Relaxed structures from a DFT study of an O vacancy holding one H in amorphous InGaZnO4

They can include metastable forms and reference structures, such as a clean host or a free molecule. Learned potentials proposed many of the starting structures, and made any amorphous part.

A periodic cell (Ga24HIn24O95Zn24, charge -1), relaxed in HSE06:
168
Lattice="12.9211 0 0 0 12.9211 0 0 0 12.9211" pbc="T T T"
Zn 12.007 5.259 0.047
O 3.638 12.294 0.069
Ga 8.83 6.846 0.161
O 9.049 11.526 0.182
O 8.315 3.696 0.291
O 2.844 6.741 0.446
In 3.674 4.724 0.466
Ga 9.968 0.111 0.579
O 5.883 7.9 0.608
Ga 4.037 8.182 0.78
O 11.466 9.691 0.809
O 1.226 11.205 0.848
O 5.759 4.891 1.097
O 6.422 1.507 1.155
In 7.361 9.789 1.247
O 3.457 2.475 1.354
Ga 12.448 11.071 1.447
O 9.599 1.666 1.47
O 0.499 2.621 1.532
In 12.036 7.801 1.502
Ga 7.913 2.461 1.629
O 11.434 12.621 1.593
O 12.774 5.795 1.712
O 3.647 9.697 1.677
O 8.082 6.505 1.842
Ga 6.173 6.494 1.984
In 2.907 11.566 2.009
In 11.434 2.708 2.067
Zn 1.612 6.502 2.297
Zn 4.894 1.512 2.41
Ga 2.003 3.181 2.351
O 2.803 4.868 2.394
O 0.885 8.402 2.532
O 4.467 7.288 2.59
O 6.04 10.095 2.816
O 8.694 10.021 2.871
O 10.689 4.345 3.042
O 3.706 0.121 3.138
Zn 9.377 5.723 3.079
O 10.645 7.389 3.112
O 12.474 10.903 3.305
O 8.049 2.922 3.36
Zn 12.247 5.327 3.695
In 4.163 9.176 3.655
O 4.946 2.852 3.777
Ga 9.68 8.772 3.784
Ga 0.838 9.692 3.832
In 11.181 12.508 3.844
O 11.554 1.695 3.932
O 6.139 5.89 3.901
Zn 3.927 5.954 3.947
O 9.129 0.224 3.99
O 2.471 10.607 3.954
O 1.87 2.731 4.115
O 1.022 6.058 4.233
Ga 7.141 9.813 4.239
Zn 9.592 2.158 4.324
In 6.618 3.896 4.38
O 8.014 8.198 4.517
Ga 3.521 3.023 4.917
O 8.567 5.34 4.927
In 2.901 12.738 5.019
Ga 7.328 6.688 5.148
O 3.314 7.67 5.111
O 0.884 0.167 5.176
Ga 7.868 12.761 5.211
In 0.174 2.365 5.331
O 5.435 9.46 5.295
O 10.413 9.569 5.254
O 0.516 8.786 5.437
O 6.097 0.212 5.451
O 12.026 4.288 5.5
O 3.794 4.751 5.456
Ga 1.546 7.252 5.456
O 7.684 10.931 5.613
O 11.177 12.18 5.885
O 3.579 1.601 6.084
O 9.507 2.746 6.158
O 6.361 3.498 6.35
In 10.068 4.711 6.366
In 11.628 8.498 6.468
Zn 4.657 8.046 6.596
In 5.611 11.217 6.599
O 3.547 11.617 6.612
Ga 12.779 12.595 6.652
O 10.471 6.761 6.805
O 6.496 6.91 6.767
In 9.674 11.03 6.802
O 8.573 0.06 6.93
In 5.717 1.619 6.976
O 1.57 3.575 6.994
Zn 0.072 4.914 7.062
O 12.751 1.437 7.177
O 1.235 6.522 7.192
In 2.986 5.126 7.294
Zn 6.684 5.038 7.444
Ga 9.057 1.704 7.554
Zn 2.23 10.84 7.718
O 0.369 11.187 7.696
Zn 2.456 2.034 7.792
O 3.925 6.832 7.982
O 5.541 9.62 7.991
O 8.647 5.135 8.065
H 11.902 8.802 8.128
O 5.776 12.625 8.205
O 11.58 4.293 8.274
Ga 9.438 6.811 8.369
Zn 6.745 8.178 8.357
O 4.44 2.065 8.538
O 7.515 2.056 8.555
Zn 12.041 2.392 8.649
O 2.836 9.308 8.651
Zn 1.741 7.716 8.818
O 10.277 1.582 8.896
O 8.525 8.304 8.871
O 2.18 0.592 9.053
Zn 9.531 10.003 9.146
O 6.008 4.92 9.209
Zn 7.343 0.169 9.253
O 3.123 4.337 9.258
In 4.186 0.174 9.532
Ga 4.429 9.565 9.499
Zn 7.907 3.801 9.591
In 12.579 10.528 9.604
O 10.533 6.577 9.808
In 4.439 6.265 9.936
O 0.343 8.575 9.879
O 8.889 11.975 9.934
Ga 11.051 4.824 9.951
O 11.966 12.585 10.003
In 4.877 3.352 10.092
Ga 10.273 0.292 10.172
O 0.298 2.487 10.208
O 5.492 8.118 10.175
Ga 0.781 0.439 10.307
O 2.294 6.542 10.434
O 4.172 11.155 10.427
In 1.446 4.377 10.458
O 1.256 11.464 10.498
O 9.638 3.859 10.603
O 10.794 9.681 10.654
O 12.527 5.224 11.018
In 11.734 7.723 11.011
O 6.504 12.908 11.106
O 4.347 1.589 11.221
O 6.731 3.189 11.213
O 4.77 4.98 11.599
Zn 7.881 11.618 11.586
Zn 6.7 8.157 11.747
O 9.927 1.083 11.843
O 7.582 6.226 11.866
Ga 1.901 7.539 11.931
O 3.144 8.93 12.005
In 2.358 10.833 12.008
O 1.036 0.801 12.115
Zn 5.218 11.647 12.06
Zn 6.211 1.554 12.16
Ga 9.702 2.958 12.194
O 2.12 3.639 12.262
O 6.559 10.336 12.308
Zn 0.208 2.546 12.411
Ga 6.711 4.685 12.384
O 0.217 7.697 12.525
Zn 10.043 9.904 12.49
In 2.875 1.443 12.626
O 10.646 6.762 12.844
O 8.534 8.663 12.763
O 11.367 3.364 12.916

A periodic cell (Ga24HIn24O95Zn24, charge +1), relaxed in r2SCAN:
168
Lattice="12.9211 0 0 0 12.9211 0 0 0 12.9211" pbc="T T T"
Zn 11.968 5.212 0.073
Ga 8.9 6.831 0.148
O 3.644 12.306 0.095
O 9.136 11.487 0.171
O 8.323 3.72 0.326
O 2.866 6.775 0.45
In 3.708 4.715 0.485
Ga 10 0.099 0.617
O 5.957 7.877 0.614
Ga 4.125 8.199 0.787
O 11.454 9.719 0.867
O 1.248 11.189 0.883
O 5.806 4.882 1.126
O 6.433 1.502 1.198
In 7.536 9.743 1.313
O 3.486 2.498 1.361
O 9.602 1.653 1.495
O 0.523 2.63 1.532
O 12.917 5.925 1.538
In 12.093 7.854 1.464
Ga 12.477 11.073 1.494
O 11.478 12.641 1.63
Ga 7.92 2.469 1.653
O 3.764 9.734 1.681
O 8.154 6.55 1.853
Ga 6.236 6.498 1.99
In 2.934 11.571 2.035
In 11.45 2.69 2.084
Zn 1.704 6.553 2.29
Zn 4.902 1.5 2.425
Ga 2.02 3.209 2.36
O 2.851 4.887 2.414
O 0.943 8.441 2.549
O 4.51 7.284 2.578
O 10.795 4.456 2.881
O 6.207 9.997 2.872
O 8.89 9.949 3.021
Zn 9.401 5.723 3.092
O 3.737 0.126 3.171
O 10.804 7.332 3.2
O 8.123 2.972 3.366
O 12.467 10.865 3.356
Zn 12.233 5.469 3.643
In 4.262 9.178 3.662
O 4.977 2.831 3.794
Zn 3.994 5.938 3.932
O 6.199 5.912 3.917
Ga 0.87 9.697 3.893
In 11.185 12.492 3.862
O 9.107 0.171 4.041
O 11.52 1.695 3.955
Ga 9.881 8.7 3.985
O 2.523 10.603 3.991
O 1.886 2.733 4.116
O 1.037 6.059 4.174
Ga 7.294 9.755 4.319
Zn 9.557 2.084 4.352
In 6.646 3.893 4.385
O 8.186 8.172 4.713
Ga 3.539 3.005 4.916
O 8.631 5.328 4.947
In 2.893 12.676 5.035
O 0.855 0.131 5.115
O 3.387 7.642 5.085
Ga 7.377 6.668 5.204
In 0.177 2.364 5.298
O 5.519 9.449 5.338
Ga 7.921 12.693 5.34
Ga 1.615 7.23 5.392
O 6.13 0.104 5.522
O 12.032 4.289 5.461
O 3.829 4.742 5.452
O 0.644 8.8 5.539
O 10.643 9.394 5.531
O 7.82 10.849 5.733
O 11.159 12.195 5.921
O 3.557 1.565 6.08
O 9.504 2.699 6.165
O 6.353 3.443 6.348
In 10.112 4.669 6.369
Zn 4.69 8.013 6.579
Ga 12.803 12.575 6.628
In 5.603 11.174 6.678
O 3.525 11.606 6.698
O 6.466 6.864 6.798
In 11.938 8.357 6.801
In 9.773 10.914 6.801
In 5.647 1.583 6.965
O 1.574 3.577 7.015
Zn 0.075 4.906 7.025
O 10.604 6.746 6.956
O 1.205 6.512 7.117
O 8.636 12.899 7.072
O 12.872 1.417 7.182
In 3.007 5.107 7.289
Zn 6.648 4.975 7.433
Ga 9.044 1.692 7.58
O 0.331 11.111 7.636
Zn 2.374 1.967 7.758
Zn 2.217 10.805 7.777
O 8.627 5.052 8.02
O 3.826 6.903 7.99
O 5.396 9.567 8.05
O 11.594 4.299 8.264
O 5.771 12.628 8.272
Ga 9.38 6.703 8.372
Zn 6.639 8.135 8.414
O 4.366 2.061 8.541
O 7.504 2.109 8.571
Zn 12.124 2.42 8.596
Zn 1.747 7.684 8.69
O 8.455 8.202 8.838
O 12.659 8.466 8.841
O 10.326 1.697 8.877
O 2.65 9.355 8.935
O 2.114 0.513 9.031
Zn 9.715 9.6 9.053
H 9.054 11.721 9.114
O 6.004 4.926 9.212
O 3.147 4.409 9.292
Zn 7.176 0.403 9.415
In 4.119 0.15 9.534
Zn 7.887 3.833 9.615
Ga 4.347 9.53 9.63
In 12.526 10.534 9.554
Ga 11.027 4.771 9.949
In 4.407 6.259 9.937
O 10.375 6.499 9.887
O 8.893 12.214 9.946
O 11.958 12.609 9.956
In 4.867 3.342 10.103
Ga 10.375 0.504 10.212
O 0.285 2.515 10.224
O 5.497 8.092 10.213
Ga 0.769 0.408 10.325
O 2.196 6.62 10.379
In 1.427 4.403 10.454
O 4.166 11.172 10.501
O 1.169 11.379 10.542
O 9.619 3.82 10.617
O 10.852 9.593 10.636
In 11.79 7.588 10.872
O 12.502 5.323 10.991
O 4.359 1.566 11.226
O 6.73 3.178 11.232
O 6.56 12.907 11.217
O 4.783 5 11.616
Zn 7.883 11.606 11.675
Zn 6.74 8.141 11.762
O 9.93 1.1 11.886
O 7.637 6.213 11.861
Ga 1.995 7.578 11.936
O 3.286 8.943 11.976
In 2.36 10.814 12.037
O 1.031 0.779 12.118
Zn 5.229 11.612 12.146
Zn 6.178 1.575 12.227
Ga 9.691 2.975 12.237
O 0.311 8.16 12.199
O 2.122 3.646 12.254
Zn 0.242 2.553 12.424
Ga 6.731 4.693 12.397
O 6.596 10.32 12.379
Zn 10.127 9.855 12.456
In 2.88 1.437 12.648
O 8.602 8.654 12.738
O 10.733 6.799 12.831
O 11.385 3.353 12.903

A periodic cell (Ga24HIn24O95Zn24, charge +1), relaxed in HSE06:
168
Lattice="12.9211 0 0 0 12.9211 0 0 0 12.9211" pbc="T T T"
Zn 11.964 5.235 0.059
O 9.193 11.52 0.121
O 3.634 12.292 0.094
Ga 8.891 6.843 0.154
O 8.317 3.698 0.316
O 2.872 6.779 0.448
In 3.696 4.723 0.473
Ga 10.037 0.118 0.603
O 5.95 7.888 0.629
Ga 4.115 8.2 0.806
O 11.479 9.713 0.863
O 1.253 11.197 0.895
O 5.787 4.891 1.104
O 6.437 1.504 1.198
In 7.477 9.694 1.325
O 3.473 2.477 1.358
O 9.619 1.655 1.499
O 0.515 2.639 1.541
O 12.896 5.94 1.538
In 12.076 7.856 1.483
Ga 12.483 11.069 1.506
O 11.487 12.635 1.636
Ga 7.931 2.456 1.651
O 3.753 9.718 1.715
O 8.141 6.534 1.848
Ga 6.228 6.482 1.993
In 2.938 11.554 2.041
In 11.452 2.707 2.086
Zn 1.685 6.548 2.283
Zn 4.897 1.493 2.428
Ga 2.023 3.199 2.356
O 2.842 4.878 2.393
O 4.522 7.276 2.592
O 0.917 8.443 2.559
O 10.797 4.454 2.888
O 6.183 9.992 2.889
O 8.851 9.925 3.003
Zn 9.399 5.721 3.097
O 3.738 0.101 3.172
O 10.781 7.342 3.191
O 8.111 2.969 3.364
O 12.465 10.876 3.364
Zn 12.234 5.469 3.649
In 4.253 9.171 3.681
O 4.959 2.828 3.796
O 11.525 1.699 3.945
Zn 3.986 5.924 3.934
O 6.207 5.876 3.915
Ga 0.859 9.698 3.898
In 11.186 12.507 3.852
Ga 9.848 8.697 3.98
O 2.511 10.594 3.992
O 9.116 0.174 4.058
O 1.879 2.741 4.117
O 1.04 6.064 4.173
Ga 7.277 9.754 4.325
Zn 9.556 2.089 4.355
In 6.631 3.865 4.383
O 8.157 8.163 4.699
Ga 3.526 3.004 4.924
O 8.647 5.333 4.958
In 2.893 12.678 5.029
O 0.873 0.144 5.124
O 3.38 7.642 5.083
Ga 7.376 6.649 5.196
In 0.173 2.363 5.289
O 5.506 9.46 5.347
Ga 1.611 7.23 5.395
Ga 7.936 12.684 5.353
O 12.03 4.282 5.465
O 3.815 4.736 5.463
O 0.625 8.788 5.538
O 10.618 9.369 5.529
O 6.152 0.104 5.551
O 7.829 10.845 5.728
O 11.176 12.162 5.895
O 3.566 1.563 6.08
O 9.505 2.702 6.171
O 6.352 3.433 6.343
In 10.116 4.665 6.372
Zn 4.695 8 6.573
Ga 12.8 12.585 6.617
In 5.594 11.181 6.679
O 3.528 11.6 6.671
O 6.47 6.854 6.788
In 11.921 8.359 6.794
In 9.787 10.905 6.789
In 5.645 1.584 6.968
O 1.585 3.574 7.022
Zn 0.082 4.897 7.022
O 10.622 6.735 6.96
O 1.22 6.504 7.115
O 8.665 12.89 7.073
O 12.836 1.426 7.155
In 3.001 5.108 7.296
Zn 6.657 4.966 7.436
Ga 9.059 1.686 7.582
O 0.34 11.146 7.646
Zn 2.397 1.974 7.767
Zn 2.217 10.801 7.753
O 8.637 5.054 8.022
O 3.842 6.884 7.986
O 5.429 9.579 8.051
O 11.602 4.301 8.268
O 5.754 12.633 8.273
Ga 9.397 6.697 8.37
Zn 6.651 8.13 8.404
O 4.384 2.063 8.549
O 7.52 2.099 8.567
Zn 12.13 2.42 8.597
Zn 1.743 7.688 8.694
O 8.467 8.19 8.827
O 12.652 8.492 8.817
O 10.33 1.701 8.885
O 2.674 9.351 8.9
O 2.129 0.524 9.048
Zn 9.714 9.597 9.065
H 9.054 11.771 9.088
O 5.991 4.92 9.207
O 3.134 4.404 9.293
Zn 7.174 0.393 9.407
In 4.124 0.161 9.545
In 12.525 10.547 9.545
Zn 7.899 3.817 9.616
Ga 4.36 9.541 9.604
Ga 11.043 4.779 9.947
In 4.407 6.258 9.929
O 10.404 6.508 9.877
O 8.9 12.227 9.934
O 11.965 12.615 9.96
In 4.861 3.352 10.104
Ga 10.381 0.506 10.214
O 0.298 2.519 10.221
O 5.483 8.095 10.211
Ga 0.775 0.407 10.327
O 2.216 6.63 10.378
In 1.433 4.395 10.464
O 4.164 11.174 10.484
O 9.632 3.839 10.621
O 10.865 9.598 10.639
O 1.158 11.373 10.553
In 11.785 7.607 10.874
O 12.518 5.32 10.986
O 4.353 1.573 11.226
O 6.717 3.19 11.228
O 6.553 12.912 11.215
O 4.767 5.003 11.605
Zn 7.876 11.632 11.708
Zn 6.724 8.13 11.766
O 9.962 1.125 11.883
O 7.628 6.217 11.874
Ga 2.003 7.583 11.934
O 3.266 8.963 12.013
In 2.342 10.821 12.045
O 1.048 0.787 12.112
Zn 5.219 11.604 12.128
Zn 6.181 1.583 12.224
Ga 9.706 2.992 12.234
O 0.314 8.139 12.178
O 2.125 3.652 12.259
Zn 0.249 2.554 12.434
Ga 6.727 4.693 12.394
O 6.598 10.337 12.41
Zn 10.128 9.855 12.476
In 2.888 1.425 12.648
O 10.72 6.813 12.826
O 8.589 8.661 12.756
O 11.391 3.37 12.911

A periodic cell (Ga24HIn24O95Zn24, charge +1), relaxed in r2SCAN:
168
Lattice="12.9211 0 0 0 12.9211 0 0 0 12.9211" pbc="T T T"
Zn 11.947 5.231 0.05
O 3.654 12.306 0.09
Ga 8.879 6.853 0.164
O 8.342 3.719 0.313
O 9.055 11.486 0.283
In 3.701 4.705 0.494
O 2.815 6.76 0.458
Ga 9.98 0.103 0.632
O 5.874 7.792 0.583
Ga 4.081 8.18 0.788
O 11.436 9.733 0.897
O 1.257 11.184 0.876
O 5.81 4.855 1.137
O 6.442 1.499 1.172
In 7.645 9.895 1.347
O 3.475 2.5 1.359
O 9.608 1.666 1.502
O 0.517 2.634 1.543
O 12.886 5.928 1.533
In 12.074 7.86 1.471
Ga 12.49 11.077 1.498
Ga 7.919 2.479 1.641
O 11.472 12.635 1.621
O 3.784 9.737 1.671
O 8.136 6.557 1.865
Ga 6.211 6.494 1.98
In 2.941 11.57 2.031
In 11.445 2.712 2.086
Zn 1.683 6.545 2.284
Zn 4.91 1.506 2.403
Ga 2.017 3.201 2.375
O 2.841 4.882 2.422
O 0.93 8.446 2.546
O 4.476 7.271 2.591
O 10.786 4.46 2.916
O 6.252 9.953 2.869
Zn 9.394 5.731 3.084
O 8.923 9.952 3.103
O 3.747 0.13 3.158
O 10.8 7.338 3.227
O 8.112 2.961 3.364
O 12.491 10.886 3.363
In 4.27 9.167 3.65
Zn 12.23 5.475 3.658
O 4.963 2.831 3.781
In 11.184 12.504 3.841
Zn 3.963 5.926 3.94
O 6.198 5.914 3.911
Ga 0.883 9.7 3.893
O 9.096 0.159 4.024
O 11.521 1.702 3.952
O 2.539 10.597 3.982
O 1.891 2.735 4.133
Ga 9.906 8.697 4.057
O 1.035 6.065 4.172
Ga 7.306 9.731 4.344
Zn 9.549 2.073 4.35
In 6.629 3.886 4.372
Ga 3.546 2.996 4.932
O 8.636 5.328 4.939
O 8.222 8.182 4.853
In 2.93 12.684 5.035
O 0.897 0.152 5.146
O 3.371 7.635 5.095
Ga 7.367 6.652 5.193
In 0.182 2.355 5.316
O 5.523 9.418 5.327
Ga 7.878 12.691 5.297
Ga 1.599 7.224 5.408
O 6.092 0.091 5.496
O 12.062 4.287 5.474
O 3.855 4.732 5.469
O 0.648 8.807 5.543
O 10.639 9.439 5.59
O 7.799 10.852 5.752
O 11.186 12.264 5.901
O 3.575 1.562 6.098
O 9.538 2.69 6.167
O 6.399 3.401 6.338
In 10.134 4.66 6.329
Zn 4.669 8.006 6.563
Ga 12.828 12.59 6.641
In 5.611 11.143 6.673
O 3.538 11.573 6.677
O 6.436 6.811 6.786
In 11.96 8.452 6.849
In 9.793 11.041 6.808
O 10.698 6.758 6.914
O 8.591 0.016 7.024
In 5.678 1.554 6.99
O 1.591 3.577 7.039
Zn 0.082 4.893 7.062
O 1.226 6.501 7.136
O 12.87 1.427 7.217
In 3.024 5.106 7.305
Zn 6.664 4.924 7.431
H 8.495 8.676 7.471
Ga 9.042 1.703 7.583
O 0.335 11.093 7.621
Zn 2.389 1.963 7.782
Zn 2.227 10.803 7.763
O 8.65 5.08 7.982
O 3.857 6.9 8.02
O 5.431 9.526 8.047
O 11.564 4.296 8.274
Ga 9.464 6.704 8.281
O 5.783 12.589 8.256
O 8.456 8.315 8.376
Zn 6.496 7.931 8.464
O 7.501 2.042 8.595
O 4.393 2.057 8.551
Zn 12.06 2.391 8.641
Zn 1.749 7.68 8.706
O 10.292 1.608 8.908
O 12.678 8.468 8.882
O 2.662 9.35 8.921
O 2.153 0.514 9.061
O 6.019 4.939 9.215
Zn 9.689 10.273 9.223
Zn 7.338 0.169 9.301
O 3.149 4.409 9.312
In 4.18 0.157 9.57
Zn 7.875 3.775 9.62
Ga 4.363 9.534 9.604
In 12.564 10.538 9.568
Ga 10.978 4.812 9.941
O 10.276 6.556 9.887
In 4.372 6.244 9.982
O 8.928 11.968 10.001
O 11.966 12.595 9.967
In 4.878 3.342 10.11
Ga 10.292 0.346 10.204
O 0.282 2.523 10.224
O 5.519 8.076 10.224
Ga 0.774 0.415 10.328
O 2.174 6.612 10.39
In 1.399 4.401 10.45
O 4.182 11.152 10.504
O 1.199 11.387 10.543
O 9.605 3.816 10.604
O 10.832 9.652 10.666
In 11.736 7.632 10.859
O 12.459 5.367 10.959
O 6.538 12.888 11.147
O 4.364 1.58 11.242
O 6.733 3.19 11.24
O 4.781 4.995 11.632
Zn 7.895 11.603 11.652
Zn 6.713 8.214 11.835
O 9.922 1.06 11.885
O 7.632 6.237 11.868
Ga 1.949 7.572 11.946
O 3.261 8.917 11.978
In 2.384 10.809 12.035
O 1.027 0.784 12.123
Zn 5.249 11.618 12.146
Zn 6.218 1.545 12.184
Ga 9.698 2.944 12.214
O 0.271 8.173 12.191
O 2.101 3.66 12.255
Zn 0.239 2.554 12.434
Ga 6.742 4.703 12.405
O 6.604 10.32 12.41
Zn 10.122 9.887 12.482
In 2.877 1.436 12.646
O 10.711 6.819 12.824
O 8.6 8.683 12.784
O 11.383 3.362 12.893

A periodic cell (Ga24HIn24O95Zn24, charge +1), relaxed in HSE06:
168
Lattice="12.9211 0 0 0 12.9211 0 0 0 12.9211" pbc="T T T"
Zn 11.936 5.25 0.04
O 3.65 12.29 0.087
Ga 8.868 6.867 0.17
O 8.334 3.695 0.301
O 9.067 11.497 0.287
In 3.691 4.715 0.484
O 2.807 6.763 0.46
Ga 9.994 0.111 0.635
O 5.838 7.76 0.566
Ga 4.067 8.178 0.8
O 11.462 9.73 0.891
O 1.263 11.197 0.89
O 5.792 4.854 1.116
O 6.445 1.499 1.174
O 3.462 2.48 1.357
In 7.669 9.935 1.357
O 9.617 1.668 1.509
O 12.863 5.942 1.535
In 12.057 7.862 1.485
Ga 12.499 11.074 1.512
Ga 7.923 2.472 1.641
O 0.507 2.643 1.558
O 11.47 12.622 1.627
O 3.784 9.726 1.697
O 8.123 6.535 1.857
Ga 6.202 6.484 1.97
In 2.947 11.553 2.037
In 11.444 2.727 2.09
Zn 1.663 6.54 2.276
Zn 4.904 1.502 2.407
Ga 2.02 3.193 2.372
O 2.835 4.873 2.404
O 4.489 7.27 2.606
O 0.904 8.448 2.551
O 10.784 4.458 2.92
O 6.265 9.963 2.854
Zn 9.389 5.732 3.092
O 8.93 9.973 3.111
O 3.75 0.105 3.159
O 10.781 7.351 3.22
O 8.097 2.963 3.363
O 12.489 10.894 3.371
Zn 12.228 5.477 3.66
In 4.272 9.164 3.655
O 4.943 2.829 3.786
In 11.173 12.509 3.829
O 11.522 1.699 3.942
Zn 3.961 5.917 3.941
O 6.203 5.879 3.907
Ga 0.875 9.7 3.896
O 9.099 0.164 4.033
O 2.53 10.586 3.979
O 1.883 2.743 4.135
Ga 9.887 8.699 4.057
O 1.037 6.072 4.171
Ga 7.297 9.739 4.338
Zn 9.546 2.079 4.352
In 6.61 3.863 4.371
O 8.19 8.171 4.798
Ga 3.531 2.998 4.942
O 8.652 5.339 4.954
In 2.931 12.69 5.028
O 3.367 7.641 5.095
O 0.915 0.164 5.153
Ga 7.364 6.639 5.181
In 0.173 2.351 5.302
O 5.518 9.439 5.312
Ga 7.894 12.683 5.309
Ga 1.599 7.226 5.407
O 6.116 0.097 5.521
O 12.055 4.277 5.475
O 3.834 4.73 5.479
O 0.63 8.797 5.542
O 10.607 9.395 5.614
O 7.801 10.848 5.749
O 11.202 12.214 5.872
O 3.585 1.561 6.099
O 9.532 2.692 6.173
O 6.389 3.4 6.334
In 10.134 4.652 6.334
Zn 4.673 8.002 6.554
O 3.546 11.569 6.645
Ga 12.823 12.596 6.624
In 5.61 11.153 6.665
O 6.44 6.812 6.773
In 11.951 8.429 6.846
In 9.804 11.027 6.803
O 10.708 6.737 6.929
O 8.626 0.005 7.018
In 5.681 1.558 6.993
O 1.6 3.574 7.046
Zn 0.085 4.879 7.055
O 1.232 6.497 7.131
O 12.822 1.432 7.181
In 3.015 5.109 7.311
Zn 6.668 4.926 7.432
H 8.525 8.666 7.491
Ga 9.06 1.69 7.585
O 0.348 11.129 7.63
Zn 2.231 10.795 7.726
Zn 2.419 1.972 7.791
O 8.654 5.073 7.99
O 3.863 6.885 8.017
O 5.441 9.529 8.025
O 11.571 4.294 8.28
Ga 9.475 6.687 8.29
O 5.773 12.59 8.257
O 8.464 8.289 8.381
Zn 6.504 7.938 8.456
O 7.516 2.031 8.586
O 4.413 2.058 8.559
Zn 12.068 2.389 8.639
Zn 1.751 7.68 8.708
O 10.295 1.607 8.918
O 12.671 8.49 8.864
O 2.676 9.349 8.887
O 2.167 0.528 9.077
O 6.001 4.939 9.207
Zn 9.688 10.293 9.24
Zn 7.33 0.169 9.306
O 3.134 4.404 9.313
In 4.184 0.165 9.575
Zn 7.888 3.757 9.622
Ga 4.369 9.544 9.572
In 12.576 10.549 9.557
Ga 10.996 4.808 9.946
O 10.304 6.551 9.884
In 4.373 6.246 9.974
O 8.931 11.985 10.016
O 11.973 12.598 9.974
In 4.87 3.354 10.11
Ga 10.303 0.35 10.212
O 0.293 2.521 10.221
O 5.506 8.087 10.212
Ga 0.781 0.42 10.331
O 2.192 6.621 10.391
In 1.406 4.391 10.463
O 4.184 11.152 10.483
O 9.621 3.819 10.61
O 1.193 11.387 10.556
O 10.85 9.662 10.667
In 11.732 7.647 10.854
O 12.476 5.356 10.958
O 4.359 1.588 11.239
O 6.719 3.206 11.232
O 6.532 12.896 11.156
O 4.762 4.998 11.62
Zn 7.895 11.63 11.672
O 9.94 1.065 11.893
O 7.629 6.244 11.874
Ga 1.949 7.575 11.944
Zn 6.693 8.236 11.85
O 3.232 8.937 12.012
In 2.369 10.818 12.044
O 1.047 0.793 12.12
Zn 5.244 11.603 12.125
Zn 6.216 1.562 12.184
Ga 9.711 2.949 12.218
O 0.267 8.153 12.169
O 2.101 3.664 12.263
Ga 6.737 4.711 12.398
O 6.615 10.329 12.426
Zn 0.25 2.555 12.452
Zn 10.134 9.881 12.492
In 2.89 1.422 12.647
O 10.698 6.834 12.82
O 8.597 8.697 12.816
O 11.386 3.37 12.903
